Relaxed structures from a DFT study of a Si vacancy near the interface of pseudomorphic Si0.75Ge0.25 on Si(001)

They can include metastable forms and reference structures, such as a clean host or a free molecule. Learned potentials proposed many of the starting structures, and made any amorphous part.

A periodic cell (Ge30Si209), relaxed in r2SCAN:
239
Lattice="12.174 0 0 0 12.174 0 0 0 32.9198" pbc="T T T"
Si 7.914 0.6 0.679
Si 11.563 1.854 0.681
Si 3.038 3.032 0.702
Si 6.679 4.285 0.682
Ge 10.342 5.474 0.708
Si 1.829 6.684 0.704
Si 5.47 7.926 0.701
Ge 9.121 9.136 0.709
Ge 0.63 10.311 0.685
Si 4.269 11.567 0.707
Ge 0.011 0.028 2.084
Si 3.659 1.217 2.079
Ge 7.31 2.443 2.081
Si 10.969 3.632 2.102
Si 2.407 4.85 2.06
Si 6.106 6.108 2.053
Si 9.75 7.309 2.117
Si 1.23 8.482 2.106
Si 4.857 9.74 2.085
Si 8.473 10.98 2.086
Ge 4.249 5.496 3.441
Si 7.911 6.709 3.44
Si 1.862 0.612 3.47
Si 5.469 1.798 3.464
Si 9.164 3.028 3.479
Si 0.603 4.274 3.463
Si 11.581 7.895 3.479
Si 3.04 9.137 3.469
Si 6.671 10.354 3.463
Ge 10.307 11.569 3.499
Si 6.089 0.005 4.847
Si 3.612 7.319 4.847
Si 7.296 8.517 4.797
Si 10.974 9.711 4.836
Si 2.466 10.976 4.832
Si 9.722 1.244 4.903
Ge 1.209 2.436 4.879
Ge 4.869 3.626 4.884
Ge 8.532 4.877 4.86
Si 0.004 6.077 4.863
Si 7.888 0.641 6.236
Si 1.822 6.683 6.235
Ge 5.48 7.885 6.214
Ge 9.136 9.082 6.214
Ge 0.621 10.369 6.235
Si 4.262 11.617 6.213
Si 11.535 1.826 6.288
Si 3.031 3.049 6.296
Si 6.707 4.251 6.274
Si 10.381 5.464 6.263
Si 3.657 1.226 7.639
Si 7.303 2.439 7.64
Si 2.427 4.877 7.64
Si 6.079 6.053 7.638
Si 9.722 7.249 7.632
Si 1.21 8.5 7.597
Ge 4.884 9.787 7.612
Ge 8.541 10.976 7.63
Si 0.005 0.027 7.664
Si 10.953 3.651 7.66
Si 1.841 0.627 9.019
Si 5.477 1.854 9.006
Si 9.119 3.033 9.026
Si 0.612 4.264 9.023
Si 4.261 5.447 9.007
Si 7.902 6.649 8.992
Ge 11.556 7.915 9.017
Ge 3.009 9.144 9.016
Si 6.712 10.354 9.019
Si 10.378 11.577 9.045
Ge 6.12 0.022 10.403
Si 9.733 1.214 10.397
Si 1.251 2.452 10.389
Si 4.864 3.649 10.408
Si 8.475 4.851 10.386
Si 0.024 6.078 10.405
Ge 3.66 7.272 10.429
Ge 7.314 8.501 10.398
Si 10.955 9.76 10.431
Si 2.391 10.979 10.406
Si 7.952 0.625 11.818
Ge 11.59 1.797 11.783
Si 3.045 3.057 11.79
Si 6.672 4.272 11.795
Ge 10.317 5.512 11.759
Si 1.808 6.678 11.813
Si 5.499 7.873 11.823
Si 9.138 9.155 11.799
Si 0.611 10.339 11.793
Ge 4.24 11.561 11.806
Si 7.319 2.46 13.149
Si 3.615 1.234 13.17
Ge 10.959 3.671 13.208
Si 2.446 4.877 13.178
Si 6.071 6.08 13.219
Si 9.699 7.337 13.172
Si 1.238 8.523 13.155
Ge 4.906 9.692 13.245
Si 8.531 10.958 13.181
Si 0.007 12.123 13.195
Si 1.828 0.573 14.542
Ge 5.477 1.831 14.546
Ge 11.554 7.944 14.547
Si 9.094 3.074 14.561
Si 0.649 4.287 14.556
Si 4.22 5.511 14.6
Si 7.91 6.704 14.568
Si 3.016 9.105 14.592
Si 6.776 10.325 14.625
Si 10.351 11.526 14.552
Ge 9.713 1.206 15.908
Ge 1.234 2.432 15.917
Si 4.86 3.685 15.937
Si 8.507 4.886 15.938
Si 2.437 10.945 15.931
Si 6.096 12.149 15.938
Ge 0.014 6.09 15.99
Si 3.581 7.33 16.021
Si 7.387 8.487 16.017
Si 10.951 9.751 15.986
Si 7.896 0.565 17.316
Si 11.556 1.828 17.28
Si 3.059 3.085 17.312
Si 6.691 4.259 17.29
Si 10.323 5.447 17.337
Si 5.482 7.918 17.299
Si 0.609 10.376 17.319
Si 4.258 11.571 17.282
Si 1.729 6.817 17.491
Si 9.26 9.015 17.462
Si 0.007 0.043 18.631
Si 3.658 1.237 18.643
Si 7.299 2.418 18.645
Si 10.939 3.608 18.638
Si 6.088 6.082 18.648
Si 4.868 9.752 18.645
Si 2.408 4.902 18.678
Si 8.55 10.915 18.669
Si 9.95 7.142 18.92
Si 1.014 8.695 18.916
Si 1.83 0.637 20
Si 5.479 1.826 20.012
Si 9.12 3.015 20.008
Si 0.561 4.269 19.994
Si 4.254 5.493 20.017
Si 7.926 6.65 20.019
Si 3.033 9.187 20.019
Si 6.704 10.333 20.012
Si 10.39 11.557 19.992
Si 11.905 6.18 21.089
Si 11.219 9.652 21.096
Si 3.62 7.332 21.347
Si 7.332 8.498 21.35
Si 6.111 0 21.361
Si 9.752 1.198 21.364
Si 1.199 2.453 21.361
Si 4.847 3.653 21.363
Si 8.468 4.819 21.384
Si 2.486 11.013 21.384
Si 1.66 6.752 22.541
Si 9.29 9.079 22.545
Si 7.936 0.59 22.716
Si 11.563 1.826 22.716
Si 3.017 3.062 22.713
Si 6.659 4.231 22.739
Si 10.318 5.461 22.675
Si 5.476 7.914 22.706
Si 0.636 10.369 22.676
Si 4.297 11.599 22.737
Si 2.349 4.931 23.979
Si 9.749 7.301 24.027
Si 1.204 8.527 24.026
Si 8.603 10.898 23.985
Si 0 -0.001 24.06
Si 3.652 1.243 24.082
Si 7.302 2.412 24.083
Si 10.952 3.655 24.058
Si 6.071 6.088 24.069
Si 4.883 9.741 24.068
Si 1.827 0.608 25.424
Si 5.477 1.827 25.443
Si 9.127 3.046 25.424
Si 0.598 4.276 25.412
Si 4.204 5.501 25.377
Si 7.916 6.705 25.404
Si 11.563 7.914 25.407
Si 3.038 9.123 25.402
Si 6.748 10.326 25.381
Si 10.356 11.554 25.416
Si 9.74 1.214 26.779
Si 1.215 2.444 26.775
Si 4.842 3.673 26.761
Si 8.518 4.878 26.777
Si 12.167 6.096 26.784
Si 3.641 7.309 26.777
Si 7.314 8.519 26.78
Si 10.96 9.733 26.784
Si 2.434 10.949 26.775
Si 6.109 12.154 26.763
Si 7.912 0.608 28.143
Si 11.566 1.831 28.143
Si 3.041 3.047 28.143
Si 6.676 4.275 28.129
Si 10.341 5.479 28.147
Si 1.822 6.7 28.147
Si 5.477 7.91 28.133
Si 9.133 9.132 28.15
Si 0.612 10.346 28.145
Si 4.272 11.551 28.13
Si 0.007 0.003 29.505
Si 3.66 1.214 29.497
Si 7.289 2.44 29.496
Si 10.952 3.654 29.514
Si 2.433 4.873 29.509
Si 6.076 6.09 29.507
Si 9.733 7.303 29.512
Si 1.22 8.524 29.515
Si 4.873 9.731 29.502
Si 8.523 10.961 29.513
Si 1.834 0.608 30.87
Si 5.473 1.827 30.878
Si 9.117 3.043 30.868
Si 0.612 4.264 30.875
Si 4.254 5.481 30.882
Si 7.9 6.698 30.87
Si 11.563 7.909 30.867
Si 3.054 9.125 30.875
Si 6.692 10.349 30.872
Si 10.354 11.575 30.87
Si 6.086 -0.001 32.244
Si 9.739 1.222 32.243
Si 1.222 2.436 32.239
Si 4.856 3.653 32.249
Si 8.493 4.867 32.226
Si 0.018 6.096 32.237
Si 7.275 8.517 32.233
Si 10.953 9.738 32.212
Si 2.474 10.961 32.228
Si 3.649 7.304 32.257

A periodic cell (Ge30Si209), relaxed in r2SCAN:
239
Lattice="12.174 0 0 0 12.174 0 0 0 32.9198" pbc="T T T"
Si 7.905 0.597 0.681
Si 11.557 1.852 0.686
Si 3.031 3.031 0.704
Si 6.671 4.284 0.683
Ge 10.336 5.473 0.708
Si 1.823 6.684 0.701
Si 5.46 7.922 0.698
Ge 9.113 9.133 0.707
Ge 0.622 10.308 0.685
Si 4.26 11.562 0.708
Ge 0.006 0.024 2.086
Si 3.651 1.214 2.079
Ge 7.301 2.441 2.081
Si 10.962 3.631 2.103
Si 2.401 4.85 2.06
Si 6.097 6.107 2.054
Si 9.742 7.308 2.118
Si 1.223 8.479 2.106
Si 4.847 9.735 2.085
Si 8.464 10.977 2.086
Ge 4.242 5.497 3.445
Si 7.902 6.71 3.441
Si 1.856 0.609 3.471
Si 5.46 1.797 3.465
Si 9.154 3.029 3.478
Si 0.597 4.274 3.463
Si 11.573 7.894 3.479
Si 3.031 9.133 3.472
Si 6.661 10.352 3.464
Ge 10.299 11.567 3.498
Si 6.078 0.003 4.848
Si 7.286 8.517 4.799
Si 10.966 9.709 4.836
Si 2.458 10.973 4.835
Si 9.713 1.243 4.898
Ge 1.204 2.434 4.877
Ge 4.861 3.625 4.886
Ge 8.523 4.878 4.86
Si 12.172 6.076 4.864
Si 3.604 7.319 4.856
Si 7.879 0.642 6.233
Si 1.814 6.678 6.243
Ge 5.473 7.89 6.224
Ge 9.127 9.082 6.213
Ge 0.612 10.365 6.237
Si 4.252 11.616 6.218
Si 11.527 1.824 6.279
Si 3.024 3.048 6.299
Si 6.698 4.254 6.275
Si 10.374 5.464 6.261
Si 3.648 1.224 7.643
Si 7.296 2.441 7.636
Si 2.418 4.87 7.649
Si 6.071 6.055 7.643
Si 9.714 7.25 7.63
Si 1.203 8.497 7.601
Ge 4.877 9.794 7.627
Ge 8.53 10.979 7.627
Si 12.163 0.027 7.659
Si 10.949 3.648 7.651
Si 1.821 0.627 9.014
Si 5.473 1.857 9.005
Si 9.12 3.031 9.016
Si 0.598 4.255 9.029
Si 4.253 5.446 9.014
Si 7.897 6.652 8.992
Ge 11.546 7.914 9.019
Ge 2.999 9.142 9.025
Si 6.71 10.368 9.031
Si 10.364 11.576 9.042
Ge 6.127 0.045 10.419
Si 9.723 1.213 10.397
Si 1.229 2.438 10.4
Si 4.862 3.646 10.41
Si 8.484 4.846 10.373
Si 0.013 6.073 10.404
Ge 3.652 7.269 10.44
Ge 7.31 8.507 10.396
Si 10.938 9.761 10.428
Si 2.366 10.984 10.401
Si 7.963 0.656 11.85
Ge 11.564 1.773 11.805
Si 3.031 3.054 11.779
Si 6.693 4.258 11.779
Ge 10.312 5.511 11.762
Si 1.79 6.675 11.818
Si 5.502 7.871 11.822
Si 9.129 9.158 11.806
Si 0.586 10.341 11.794
Ge 4.22 11.579 11.779
Si 3.604 1.239 13.162
Si 7.35 2.501 13.203
Ge 10.947 3.665 13.212
Si 2.438 4.866 13.17
Si 6.118 6.06 13.187
Si 9.69 7.338 13.177
Si 1.202 8.525 13.152
Ge 4.872 9.712 13.2
Si 8.521 10.966 13.19
Si 12.143 12.091 13.234
Si 1.816 0.562 14.53
Ge 5.472 1.84 14.536
Si 0.641 4.252 14.549
Si 4.272 5.472 14.522
Si 2.996 9.109 14.546
Si 7.918 6.706 14.588
Ge 11.529 7.939 14.57
Si 6.719 10.363 14.577
Si 10.309 11.477 14.627
Si 9.126 3.156 14.654
Ge 9.711 1.221 15.935
Ge 1.24 2.412 15.926
Si 4.897 3.693 15.928
Si 3.65 7.293 15.867
Si 7.289 8.527 15.943
Si 2.391 10.926 15.91
Si 6.058 12.157 15.929
Ge 0.018 6.064 15.974
Si 8.625 5.024 16.098
Si 10.824 9.641 16.101
Si 5.431 7.926 17.236
Si 7.856 0.599 17.301
Si 11.564 1.831 17.314
Si 3.094 3.053 17.296
Si 6.724 4.308 17.291
Si 1.899 6.69 17.276
Si 0.564 10.322 17.29
Si 4.219 11.55 17.268
Si 8.966 8.921 17.545
Si 10.473 5.706 17.599
Si 3.653 1.209 18.638
Si 7.3 2.454 18.642
Si 2.463 4.866 18.649
Si 6.082 6.141 18.616
Si 1.206 8.48 18.618
Si 4.831 9.733 18.627
Si 10.989 3.671 18.667
Si 8.457 10.936 18.652
Si 12.154 12.159 18.651
Si 7.994 6.945 19.728
Si 11.468 7.642 19.715
Si 1.823 0.587 19.991
Si 5.472 1.841 19.995
Si 9.139 3.065 19.986
Si 0.655 4.213 20.02
Si 4.28 5.496 20.003
Si 3.016 9.111 19.995
Si 6.63 10.384 20.014
Si 10.313 11.526 19.98
Si 8.561 5.023 21.183
Si 10.898 9.567 21.173
Si 9.729 1.208 21.34
Si 4.881 3.671 21.349
Si 0.012 6.062 21.31
Si 7.281 8.54 21.31
Si 2.413 10.931 21.346
Si 6.051 0.027 21.368
Si 1.241 2.396 21.369
Si 3.645 7.304 21.354
Si 6.746 4.333 22.621
Si 0.543 10.263 22.611
Si 7.905 0.612 22.703
Si 11.557 1.808 22.699
Si 3.059 3.04 22.717
Si 10.344 5.486 22.658
Si 1.818 6.692 22.695
Si 5.474 7.91 22.695
Si 9.122 9.112 22.659
Si 4.232 11.563 22.716
Si 7.319 2.479 24.015
Si 10.939 3.652 24.037
Si 6.092 6.09 24.049
Si 9.732 7.298 24.041
Si 1.197 8.512 24.047
Si 8.525 10.944 24.04
Si 12.144 12.116 24.012
Si 3.644 1.214 24.076
Si 2.424 4.866 24.059
Si 4.867 9.736 24.058
Si 1.797 0.581 25.395
Si 5.491 1.844 25.396
Si 9.126 3.046 25.414
Si 0.59 4.259 25.41
Si 4.259 5.476 25.409
Si 7.915 6.693 25.417
Si 11.55 7.905 25.416
Si 3.031 9.127 25.408
Si 6.699 10.341 25.411
Si 10.338 11.553 25.416
Si 6.094 0.007 26.762
Si 9.732 1.214 26.776
Si 1.193 2.419 26.762
Si 4.863 3.65 26.775
Si 8.514 4.865 26.783
Si 12.161 6.081 26.782
Si 3.644 7.301 26.771
Si 7.303 8.517 26.781
Si 10.948 9.731 26.784
Si 2.426 10.951 26.775
Si 7.907 0.606 28.143
Si 11.555 1.824 28.146
Si 3.03 3.033 28.126
Si 6.685 4.256 28.146
Si 10.337 5.471 28.149
Si 1.82 6.692 28.139
Si 5.471 7.909 28.135
Si 0.604 10.343 28.143
Si 4.259 11.57 28.129
Si 9.124 9.128 28.151
Si 3.645 1.217 29.503
Si 7.292 2.429 29.511
Si 10.947 3.648 29.518
Si 2.426 4.862 29.498
Si 6.07 6.082 29.506
Si 9.726 7.297 29.51
Si 1.215 8.518 29.507
Si 4.867 9.738 29.493
Si 8.515 10.957 29.513
Si 12.171 12.171 29.506
Si 1.822 0.606 30.874
Si 5.465 1.824 30.881
Si 9.116 3.036 30.878
Si 0.608 4.26 30.874
Si 4.245 5.473 30.876
Si 7.893 6.694 30.869
Si 11.558 7.905 30.864
Si 3.049 9.125 30.867
Si 6.683 10.348 30.871
Si 10.345 11.57 30.872
Si 9.734 1.215 32.25
Si 1.214 2.434 32.242
Si 4.849 3.65 32.25
Si 8.487 4.864 32.229
Si 0.012 6.093 32.235
Si 3.642 7.301 32.249
Si 7.267 8.514 32.231
Si 10.947 9.733 32.212
Si 2.465 10.957 32.227
Si 6.077 12.169 32.246

A periodic cell (Ge30Si209), relaxed in r2SCAN:
239
Lattice="12.174 0 0 0 12.174 0 0 0 32.9198" pbc="T T T"
Si 7.914 0.594 0.677
Si 11.563 1.848 0.688
Si 3.039 3.025 0.702
Si 6.678 4.278 0.677
Ge 10.342 5.47 0.71
Si 1.832 6.679 0.704
Si 5.473 7.923 0.694
Ge 9.122 9.131 0.706
Ge 0.63 10.305 0.686
Si 4.271 11.56 0.704
Si 6.106 6.103 2.047
Ge 0.014 0.021 2.087
Si 3.662 1.21 2.077
Ge 7.31 2.438 2.079
Si 10.968 3.628 2.105
Si 2.409 4.844 2.06
Si 9.75 7.305 2.117
Si 1.232 8.475 2.107
Si 4.859 9.734 2.083
Si 8.472 10.974 2.084
Ge 4.252 5.493 3.439
Si 7.91 6.704 3.438
Si 1.866 0.605 3.47
Si 5.471 1.793 3.464
Si 9.162 3.025 3.479
Si 0.604 4.27 3.462
Si 11.581 7.89 3.478
Si 3.042 9.131 3.468
Si 6.671 10.348 3.463
Ge 10.306 11.563 3.498
Si 3.614 7.314 4.848
Si 7.295 8.51 4.798
Si 10.973 9.705 4.836
Si 2.468 10.969 4.832
Si 6.089 12.172 4.846
Si 9.721 1.239 4.9
Ge 1.212 2.43 4.876
Ge 4.872 3.623 4.883
Ge 8.532 4.874 4.861
Si 0.005 6.073 4.864
Si 7.888 0.636 6.235
Si 1.824 6.678 6.236
Ge 5.48 7.878 6.219
Ge 9.134 9.076 6.214
Ge 0.621 10.362 6.233
Si 4.263 11.61 6.213
Si 11.536 1.821 6.28
Si 3.034 3.045 6.294
Si 6.709 4.25 6.277
Si 10.382 5.461 6.263
Si 3.659 1.22 7.636
Si 7.304 2.435 7.638
Si 2.432 4.872 7.64
Si 6.082 6.049 7.647
Si 9.722 7.246 7.635
Si 1.211 8.494 7.598
Ge 4.883 9.781 7.618
Ge 8.537 10.971 7.63
Si 0 0.023 7.656
Si 10.958 3.646 7.653
Si 1.835 0.623 9.007
Si 5.478 1.848 9.004
Si 9.127 3.028 9.018
Si 0.615 4.261 9.019
Si 4.262 5.436 9.015
Si 7.906 6.65 9.001
Ge 11.556 7.912 9.02
Ge 3.008 9.138 9.021
Si 6.711 10.352 9.025
Si 10.376 11.572 9.04
Ge 6.118 0.022 10.407
Si 9.734 1.209 10.392
Si 1.254 2.446 10.38
Si 4.865 3.634 10.415
Si 8.486 4.842 10.381
Si 0.027 6.072 10.403
Ge 3.662 7.263 10.433
Ge 7.319 8.507 10.411
Si 10.954 9.76 10.431
Si 2.378 10.981 10.397
Si 7.956 0.626 11.818
Ge 11.594 1.792 11.771
Si 3.039 3.038 11.795
Si 6.688 4.253 11.786
Ge 10.323 5.506 11.759
Si 1.809 6.667 11.816
Si 5.5 7.869 11.827
Si 9.146 9.167 11.816
Si 0.606 10.339 11.795
Ge 4.219 11.572 11.793
Si 1.234 8.519 13.15
Si 3.597 1.22 13.195
Si 7.326 2.45 13.162
Ge 10.963 3.656 13.2
Si 2.444 4.858 13.177
Si 6.096 6.058 13.197
Si 9.704 7.335 13.169
Ge 4.877 9.707 13.216
Si 8.546 10.983 13.202
Si 0.011 12.131 13.198
Ge 11.556 7.94 14.546
Si 1.811 0.546 14.584
Ge 5.47 1.825 14.551
Si 9.108 3.07 14.57
Si 0.647 4.256 14.557
Si 4.254 5.476 14.561
Si 7.918 6.695 14.562
Si 3.008 9.1 14.583
Si 6.737 10.356 14.576
Si 10.373 11.577 14.585
Si 4.872 3.678 15.948
Si 8.544 4.882 15.945
Si 3.629 7.292 15.943
Si 7.314 8.518 15.929
Si 6.086 12.15 15.944
Ge 9.756 1.263 15.991
Ge 1.23 2.419 15.961
Ge 0.02 6.068 15.971
Si 10.947 9.762 15.968
Si 2.399 10.896 15.978
Si 7.886 0.603 17.322
Si 3.079 3.045 17.334
Si 6.715 4.265 17.28
Si 5.468 7.919 17.267
Si 9.126 9.131 17.312
Si 4.25 11.54 17.29
Si 11.599 1.905 17.434
Si 10.347 5.468 17.363
Si 1.845 6.69 17.373
Si 0.572 10.279 17.391
Si 6.089 6.092 18.61
Si 3.679 1.203 18.658
Si 7.33 2.451 18.66
Si 2.46 4.861 18.713
Si 9.724 7.306 18.693
Si 4.837 9.717 18.654
Si 8.498 10.949 18.667
Si 0.001 12.169 18.691
Si 1.112 8.399 18.829
Si 11.066 3.782 18.854
Si 1.848 0.606 20.016
Si 5.505 1.824 20.017
Si 9.157 3.071 20.035
Si 4.316 5.469 19.993
Si 7.868 6.705 19.986
Si 3.013 9.096 20.03
Si 6.665 10.335 20.015
Si 10.329 11.558 20.018
Si 0.769 4.481 20.308
Si 11.412 7.7 20.283
Si 9.747 1.223 21.377
Si 1.269 2.445 21.382
Si 4.899 3.648 21.369
Si 8.522 4.914 21.353
Si 3.646 7.254 21.354
Si 7.274 8.516 21.37
Si 10.906 9.72 21.382
Si 2.428 10.942 21.377
Si 6.089 12.168 21.374
Si 1.731 6.423 22.447
Si 10.434 5.732 22.456
Si 7.913 0.62 22.727
Si 11.589 1.85 22.709
Si 3.097 2.993 22.748
Si 6.715 4.272 22.731
Si 5.457 7.889 22.731
Si 9.077 9.17 22.748
Si 0.586 10.312 22.709
Si 4.263 11.541 22.726
Si 11.007 3.807 23.908
Si 1.164 8.351 23.903
Si 2.45 4.84 24.04
Si 9.722 7.323 24.041
Si 3.683 1.179 24.1
Si 7.322 2.45 24.078
Si 6.086 6.081 24.086
Si 4.853 9.711 24.078
Si 8.492 10.983 24.104
Si 0 12.168 24.069
Si 9.188 3.115 25.347
Si 2.984 9.044 25.342
Si 1.826 0.593 25.431
Si 5.502 1.819 25.447
Si 0.61 4.269 25.39
Si 4.257 5.471 25.425
Si 7.916 6.69 25.426
Si 11.563 7.895 25.39
Si 6.672 10.342 25.449
Si 10.348 11.573 25.434
Si 9.762 1.265 26.749
Si 2.413 10.899 26.741
Si 1.208 2.437 26.769
Si 4.866 3.645 26.787
Si 8.532 4.868 26.779
Si 12.172 6.082 26.773
Si 3.638 7.292 26.775
Si 7.309 8.515 26.789
Si 10.967 9.729 26.769
Si 6.085 12.167 26.808
Si 7.931 0.627 28.128
Si 11.57 1.833 28.148
Si 3.034 3.041 28.141
Si 6.698 4.254 28.142
Si 10.353 5.473 28.147
Si 1.819 6.689 28.145
Si 5.473 7.903 28.135
Si 9.142 9.125 28.142
Si 0.609 10.335 28.143
Si 4.238 11.535 28.128
Si 3.635 1.201 29.495
Si 7.3 2.429 29.511
Si 10.958 3.652 29.521
Si 2.433 4.866 29.51
Si 6.079 6.078 29.503
Si 9.738 7.297 29.508
Si 1.22 8.515 29.512
Si 4.871 9.727 29.5
Si 8.538 10.967 29.494
Si 0.005 12.17 29.501
Si 1.824 0.602 30.877
Si 5.466 1.813 30.868
Si 9.125 3.037 30.878
Si 0.615 4.259 30.881
Si 4.256 5.472 30.879
Si 7.903 6.693 30.865
Si 11.565 7.902 30.868
Si 3.054 9.117 30.874
Si 6.7 10.352 30.855
Si 10.357 11.569 30.869
Si 9.744 1.214 32.247
Si 1.219 2.43 32.245
Si 4.854 3.641 32.243
Si 8.495 4.864 32.227
Si 0.019 6.092 32.24
Si 7.279 8.517 32.222
Si 10.956 9.732 32.212
Si 2.473 10.954 32.228
Si 6.087 12.165 32.238
Si 3.652 7.296 32.254

A periodic cell (Ge30Si209), relaxed in r2SCAN:
239
Lattice="12.174 0 0 0 12.174 0 0 0 32.9198" pbc="T T T"
Si 7.913 0.599 0.681
Si 11.564 1.854 0.688
Si 3.04 3.033 0.703
Si 6.68 4.287 0.681
Ge 10.343 5.475 0.709
Si 1.831 6.684 0.702
Si 5.47 7.926 0.692
Ge 9.12 9.136 0.706
Ge 0.629 10.31 0.685
Si 4.27 11.565 0.706
Ge 0.014 0.026 2.087
Si 3.66 1.216 2.078
Ge 7.309 2.444 2.08
Si 10.969 3.634 2.105
Si 2.409 4.851 2.06
Si 6.107 6.11 2.05
Si 9.75 7.31 2.117
Si 1.231 8.48 2.106
Si 4.857 9.738 2.082
Si 8.472 10.979 2.086
Ge 4.252 5.499 3.441
Si 7.911 6.71 3.44
Si 1.865 0.611 3.47
Si 5.47 1.798 3.464
Si 9.162 3.03 3.479
Si 0.605 4.276 3.462
Si 11.581 7.895 3.478
Si 3.041 9.136 3.468
Si 6.67 10.352 3.463
Ge 10.306 11.568 3.499
Si 6.088 0.003 4.847
Si 3.614 7.321 4.85
Si 7.294 8.516 4.8
Si 10.973 9.71 4.836
Si 2.468 10.974 4.832
Si 9.72 1.244 4.9
Ge 1.212 2.435 4.876
Ge 4.871 3.627 4.884
Ge 8.531 4.878 4.86
Si 0.005 6.078 4.863
Si 7.887 0.641 6.236
Si 1.824 6.682 6.236
Ge 5.481 7.885 6.223
Ge 9.135 9.082 6.214
Ge 0.621 10.367 6.233
Si 4.263 11.615 6.215
Si 11.536 1.826 6.279
Si 3.033 3.049 6.296
Si 6.707 4.253 6.276
Si 10.382 5.466 6.261
Si 3.659 1.225 7.639
Si 7.303 2.44 7.64
Si 2.43 4.876 7.641
Si 6.078 6.05 7.646
Si 9.722 7.25 7.632
Si 1.212 8.499 7.597
Ge 4.886 9.79 7.622
Ge 8.539 10.978 7.631
Si 0.001 0.028 7.656
Si 10.958 3.651 7.652
Si 1.834 0.629 9.01
Si 5.478 1.854 9.009
Si 9.127 3.032 9.017
Si 0.613 4.264 9.019
Si 4.26 5.438 9.017
Si 7.904 6.652 8.995
Ge 11.556 7.915 9.016
Ge 3.009 9.141 9.019
Si 6.715 10.363 9.03
Si 10.378 11.577 9.041
Ge 6.127 0.036 10.418
Si 9.737 1.214 10.393
Si 1.249 2.451 10.384
Si 4.859 3.637 10.422
Si 8.488 4.847 10.376
Si 0.025 6.076 10.401
Ge 3.66 7.267 10.434
Ge 7.315 8.507 10.403
Si 10.955 9.761 10.427
Si 2.38 10.983 10.396
Si 7.969 0.643 11.833
Ge 11.591 1.797 11.779
Si 3.029 3.04 11.803
Si 6.691 4.26 11.781
Ge 10.322 5.513 11.758
Si 1.806 6.671 11.816
Si 5.5 7.874 11.825
Si 9.142 9.162 11.802
Si 0.607 10.338 11.791
Ge 4.222 11.575 11.789
Si 3.592 1.214 13.195
Si 7.345 2.481 13.177
Ge 10.959 3.668 13.205
Si 2.438 4.865 13.183
Si 6.103 6.064 13.191
Si 9.707 7.341 13.168
Si 1.231 8.52 13.152
Ge 4.875 9.71 13.215
Si 8.541 10.97 13.187
Si 0.008 12.126 13.193
Ge 5.477 1.83 14.529
Si 4.263 5.476 14.549
Si 1.807 0.52 14.588
Si 9.117 3.129 14.61
Si 0.638 4.263 14.566
Si 7.92 6.71 14.562
Ge 11.555 7.945 14.552
Si 3.008 9.097 14.585
Si 6.735 10.359 14.575
Si 10.363 11.551 14.563
Ge 9.717 1.233 15.929
Ge 1.231 2.406 15.937
Si 4.897 3.679 15.924
Si 3.658 7.292 15.93
Si 7.316 8.525 15.931
Si 6.061 12.154 15.926
Si 8.574 4.973 16.016
Ge 0.02 6.082 15.989
Si 10.943 9.759 15.985
Si 2.373 10.86 16.007
Si 7.848 0.631 17.293
Si 11.557 1.829 17.332
Si 3.108 3.018 17.288
Si 6.715 4.299 17.291
Si 5.483 7.918 17.271
Si 9.113 9.156 17.33
Si 4.235 11.531 17.284
Si 1.882 6.674 17.353
Si 10.379 5.636 17.482
Si 0.555 10.194 17.457
Si 3.661 1.19 18.647
Si 7.297 2.463 18.648
Si 2.498 4.821 18.642
Si 6.107 6.115 18.642
Si 4.847 9.717 18.639
Si 8.46 10.996 18.634
Si 10.972 3.684 18.678
Si 12.148 12.142 18.671
Si 9.833 7.574 18.926
Si 1.134 8.268 18.913
Si 1.819 0.598 19.997
Si 5.479 1.826 20.005
Si 9.132 3.055 20.005
Si 0.659 4.275 19.996
Si 4.296 5.482 20.016
Si 7.917 6.749 20.021
Si 3.039 9.087 20.022
Si 6.661 10.343 20.011
Si 10.293 11.549 19.996
Si 0.155 6.298 21.085
Si 10.796 9.523 21.082
Si 8.55 4.907 21.345
Si 2.403 10.925 21.346
Si 9.719 1.216 21.36
Si 1.233 2.433 21.358
Si 4.895 3.655 21.366
Si 3.696 7.298 21.39
Si 7.255 8.53 21.392
Si 6.063 12.17 21.363
Si 10.458 5.606 22.541
Si 0.494 10.22 22.538
Si 7.895 0.61 22.717
Si 11.563 1.826 22.692
Si 3.059 3.041 22.714
Si 6.727 4.274 22.716
Si 1.84 6.695 22.679
Si 9.113 9.134 22.681
Si 4.229 11.554 22.713
Si 5.475 7.914 22.763
Si 10.991 3.727 23.974
Si 9.757 7.31 24.023
Si 1.196 8.518 24.023
Si 12.136 12.099 23.974
Si 3.646 1.209 24.071
Si 7.308 2.444 24.072
Si 2.435 4.868 24.055
Si 6.101 6.082 24.09
Si 4.853 9.746 24.089
Si 8.518 10.96 24.06
Si 1.79 0.569 25.374
Si 5.477 1.826 25.429
Si 9.163 3.084 25.375
Si 0.606 4.268 25.407
Si 4.258 5.479 25.425
Si 7.943 6.691 25.416
Si 11.563 7.914 25.409
Si 3.012 9.136 25.414
Si 6.695 10.346 25.428
Si 10.348 11.561 25.41
Si 1.198 2.414 26.748
Si 6.09 0.001 26.788
Si 9.757 1.242 26.752
Si 4.862 3.65 26.786
Si 8.531 4.868 26.782
Si 12.171 6.09 26.78
Si 3.639 7.309 26.775
Si 7.316 8.517 26.778
Si 10.957 9.738 26.78
Si 2.421 10.958 26.78
Si 7.925 0.624 28.128
Si 11.566 1.83 28.143
Si 3.028 3.03 28.127
Si 6.695 4.259 28.141
Si 10.35 5.476 28.15
Si 1.822 6.696 28.145
Si 5.478 7.91 28.129
Si 9.134 9.135 28.148
Si 0.604 10.349 28.148
Si 4.254 11.566 28.142
Si 0.002 0.003 29.509
Si 3.647 1.219 29.509
Si 7.303 2.434 29.509
Si 10.959 3.653 29.518
Si 2.429 4.862 29.498
Si 6.077 6.085 29.501
Si 9.735 7.303 29.508
Si 1.219 8.523 29.511
Si 4.872 9.735 29.496
Si 8.527 10.971 29.503
Si 1.826 0.609 30.878
Si 5.474 1.827 30.878
Si 9.126 3.041 30.877
Si 0.615 4.262 30.878
Si 4.253 5.473 30.872
Si 7.901 6.698 30.865
Si 11.563 7.908 30.867
Si 3.055 9.124 30.87
Si 6.694 10.356 30.862
Si 10.351 11.576 30.873
Si 1.22 2.436 32.246
Si 4.858 3.653 32.248
Si 8.495 4.869 32.226
Si 0.019 6.096 32.236
Si 3.649 7.3 32.248
Si 7.276 8.521 32.224
Si 10.953 9.737 32.212
Si 2.473 10.959 32.228
Si 6.085 12.172 32.243
Si 9.742 1.22 32.25
